Relaxed structures: Sc2S2Te

Biaxial strain was applied to Sc2S2Te in the (100) plane. Positive strain is tensile. Indices refer to the conventional cell of the ordered crystal (Immm). The atoms and the rest of the lattice relaxed, so that the only stress is the imposed one.

Sc2S2Te (Immm), +1.5% biaxial strain in the (100) plane, relaxed in r2SCAN (VASP):
{"group": "Immm", "cell": {"a": 3.886, "b": 5.176, "c": 12.828}, "sites": [["S", "4j", 0, 0.5, 0.1984], ["Sc", "4i", 0, 0, 0.1703], ["Te", "2b", 0, 0.5, 0.5]]}

Sc2S2Te (Immm), +1.5% biaxial strain in the (100) plane, relaxed in PBEsol (Quantum ESPRESSO):
{"group": "Immm", "cell": {"a": 3.819, "b": 5.123, "c": 12.57}, "sites": [["S", "4j", 0, 0.5, 0.1943], ["Sc", "4i", 0, 0, 0.1721], ["Te", "2b", 0, 0.5, 0.5]]}

Sc2S2Te (Immm), +1.5% biaxial strain in the (100) plane, relaxed in LDA (GPAW):
{"group": "Immm", "cell": {"a": 3.778, "b": 5.074, "c": 12.415}, "sites": [["S", "4j", 0, 0.5, 0.1931], ["Sc", "4i", 0, 0, 0.1723], ["Te", "2b", 0, 0.5, 0.5]]}

Sc2S2Te (Immm), +3% biaxial strain in the (100) plane, relaxed in r2SCAN (VASP):
{"group": "Immm", "cell": {"a": 3.859, "b": 5.253, "c": 13.017}, "sites": [["S", "4j", 0, 0.5, 0.1998], ["Sc", "4i", 0, 0, 0.1704], ["Te", "2b", 0, 0.5, 0.5]]}

Sc2S2Te (Immm), +3% biaxial strain in the (100) plane, relaxed in PBEsol (Quantum ESPRESSO):
{"group": "Immm", "cell": {"a": 3.793, "b": 5.198, "c": 12.756}, "sites": [["S", "4j", 0, 0.5, 0.1958], ["Sc", "4i", 0, 0, 0.172], ["Te", "2b", 0, 0.5, 0.5]]}

Sc2S2Te (Immm), +3% biaxial strain in the (100) plane, relaxed in LDA (GPAW):
{"group": "Immm", "cell": {"a": 3.751, "b": 5.149, "c": 12.599}, "sites": [["S", "4j", 0, 0.5, 0.1947], ["Sc", "4i", 0, 0, 0.1721], ["Te", "2b", 0, 0.5, 0.5]]}

Sc2S2Te (Immm), +4.5% biaxial strain in the (100) plane, relaxed in r2SCAN (VASP):
{"group": "Immm", "cell": {"a": 3.835, "b": 5.329, "c": 13.207}, "sites": [["S", "4j", 0, 0.5, 0.2013], ["Sc", "4i", 0, 0, 0.1703], ["Te", "2b", 0, 0.5, 0.5]]}

Sc2S2Te (Immm), +4.5% biaxial strain in the (100) plane, relaxed in PBEsol (Quantum ESPRESSO):
{"group": "Immm", "cell": {"a": 3.769, "b": 5.274, "c": 12.942}, "sites": [["S", "4j", 0, 0.5, 0.1975], ["Sc", "4i", 0, 0, 0.1718], ["Te", "2b", 0, 0.5, 0.5]]}

Sc2S2Te (Immm), +4.5% biaxial strain in the (100) plane, relaxed in LDA (GPAW):
{"group": "Immm", "cell": {"a": 3.728, "b": 5.224, "c": 12.782}, "sites": [["S", "4j", 0, 0.5, 0.1963], ["Sc", "4i", 0, 0, 0.1719], ["Te", "2b", 0, 0.5, 0.5]]}

Sc2S2Te (Immm), +4.5% biaxial strain in the (100) plane, other dimensions held, relaxed in r2SCAN (VASP):
{"group": "Immm", "cell": {"a": 3.917, "b": 5.329, "c": 13.207}, "sites": [["S", "4j", 0, 0.5, 0.2034], ["Sc", "4i", 0, 0, 0.1701], ["Te", "2b", 0, 0.5, 0.5]]}

Sc2S2Te (Immm), +4.5% biaxial strain in the (100) plane, other dimensions held, relaxed in PBEsol (Quantum ESPRESSO):
{"group": "Immm", "cell": {"a": 3.85, "b": 5.274, "c": 12.942}, "sites": [["S", "4j", 0, 0.5, 0.1999], ["Sc", "4i", 0, 0, 0.1714], ["Te", "2b", 0, 0.5, 0.5]]}

Sc2S2Te (Immm), +4.5% biaxial strain in the (100) plane, other dimensions held, relaxed in LDA (GPAW):
{"group": "Immm", "cell": {"a": 3.808, "b": 5.224, "c": 12.782}, "sites": [["S", "4j", 0, 0.5, 0.1988], ["Sc", "4i", 0, 0, 0.1715], ["Te", "2b", 0, 0.5, 0.5]]}
